Relaxed crystal structures

HoRu2Ge2 (I4/mmm), relaxed in PBE:
{"group": "I4/mmm", "cell": {"a": 4.253, "c": 9.859}, "sites": [["Ho", "2a", 0, 0, 0], ["Ru", "4d", 0, 0.5, 0.25], ["Ge", "4e", 0, 0, 0.3704]]}

HoFe4Ge2 (Pnnm), relaxed in PBE:
{"group": "Pnnm", "cell": {"a": 6.925, "b": 7.509, "c": 3.892}, "sites": [["Ho", "2a", 0, 0, 0], ["Fe", "4g", 0.1446, 0.3977, 0], ["Fe", "4g", 0.4257, 0.1464, 0], ["Ge", "4g", 0.2683, 0.7028, 0]]}

HoCo2Ge2 (I4/mmm), relaxed in PBE:
{"group": "I4/mmm", "cell": {"a": 3.945, "c": 10.113}, "sites": [["Ho", "2a", 0, 0, 0], ["Co", "4d", 0, 0.5, 0.25], ["Ge", "4e", 0, 0, 0.3727]]}

HoV2Ru4Ge2 (P4/mmm), relaxed in PBE:
{"group": "P4/mmm", "cell": {"a": 4.163, "c": 8.293}, "sites": [["Ho", "1a", 0, 0, 0], ["V", "1b", 0, 0, 0.5], ["V", "1d", 0.5, 0.5, 0.5], ["Ru", "4i", 0, 0.5, 0.3205], ["Ge", "2h", 0.5, 0.5, 0.1498]]}

HoMo2Ru4Ge2 (P4/mmm), relaxed in PBE:
{"group": "P4/mmm", "cell": {"a": 4.1, "c": 8.785}, "sites": [["Ho", "1a", 0, 0, 0], ["Mo", "1b", 0, 0, 0.5], ["Mo", "1d", 0.5, 0.5, 0.5], ["Ru", "4i", 0, 0.5, 0.3027], ["Ge", "2h", 0.5, 0.5, 0.142]]}

HoNb2Ru4Ge2 (P4/mmm), relaxed in PBE:
{"group": "P4/mmm", "cell": {"a": 4.325, "c": 8.332}, "sites": [["Ho", "1a", 0, 0, 0], ["Nb", "1b", 0, 0, 0.5], ["Nb", "1d", 0.5, 0.5, 0.5], ["Ru", "4i", 0, 0.5, 0.3091], ["Ge", "2h", 0.5, 0.5, 0.1484]]}

HoVRu5Ge2 (P4/mmm), relaxed in PBE:
{"group": "P4/mmm", "cell": {"a": 4.013, "c": 8.826}, "sites": [["Ho", "1a", 0, 0, 0], ["V", "1b", 0, 0, 0.5], ["Ru", "1d", 0.5, 0.5, 0.5], ["Ru", "4i", 0, 0.5, 0.3074], ["Ge", "2h", 0.5, 0.5, 0.1401]]}

Ho2Nb2Ru7Ge6 (Fmmm), no spin, relaxed in PBE:
{"group": "Fmmm", "cell": {"a": 11.536, "b": 11.712, "c": 8.155}, "sites": [["Ho", "8d", 0.25, 0, 0.25], ["Nb", "8c", 0, 0.25, 0.25], ["Ru", "4a", 0, 0, 0], ["Ru", "8f", 0.25, 0.25, 0.25], ["Ru", "16o", 0.382, 0.133, 0], ["Ge", "8i", 0, 0, 0.3112], ["Ge", "16o", 0.1516, 0.1561, 0]]}

HoNbRu4Ge2 (I41/amd), no spin, relaxed in PBE:
{"group": "I4_1/amd", "origin": 1, "cell": {"a": 6.306, "c": 12.515}, "sites": [["Ho", "4a", 0, 0, 0], ["Nb", "4b", 0, 0, 0.5], ["Ge", "8e", 0, 0, 0.2494], ["Ru", "16f", 0.2655, 0.25, 0.125]]}

HoVRu4Ge2 (I41/amd), no spin, relaxed in PBE:
{"group": "I4_1/amd", "origin": 1, "cell": {"a": 6.23, "c": 12.303}, "sites": [["Ho", "4a", 0, 0, 0], ["V", "4b", 0, 0, 0.5], ["Ge", "8e", 0, 0, 0.2474], ["Ru", "16f", 0.2725, 0.25, 0.125]]}

HoNbRu4Ge2 (I41/amd), relaxed in PBE:
{"group": "I4_1/amd", "origin": 1, "cell": {"a": 6.306, "c": 12.515}, "sites": [["Ho", "4a", 0, 0, 0], ["Nb", "4b", 0, 0, 0.5], ["Ge", "8e", 0, 0, 0.2494], ["Ru", "16f", 0.2655, 0.25, 0.125]]}

HoRuGe (Pnma), relaxed in PBE:
{"group": "Pnma", "cell": {"a": 7.016, "b": 4.416, "c": 7.234}, "sites": [["Ho", "4c", -0.0141, 0.25, 0.6919], ["Ru", "4c", 0.1551, 0.25, 0.0633], ["Ge", "4c", 0.2969, 0.25, 0.3931]]}

Nb3Ru5 (Cmmm), no spin, relaxed in PBE:
{"group": "Cmmm", "cell": {"a": 8.338, "b": 7.075, "c": 4.185}, "sites": [["Nb", "2a", 0, 0, 0], ["Nb", "4h", 0.2888, 0, 0.5], ["Ru", "2b", 0.5, 0, 0], ["Ru", "4e", 0.25, 0.25, 0], ["Ru", "4j", 0, 0.218, 0.5]]}
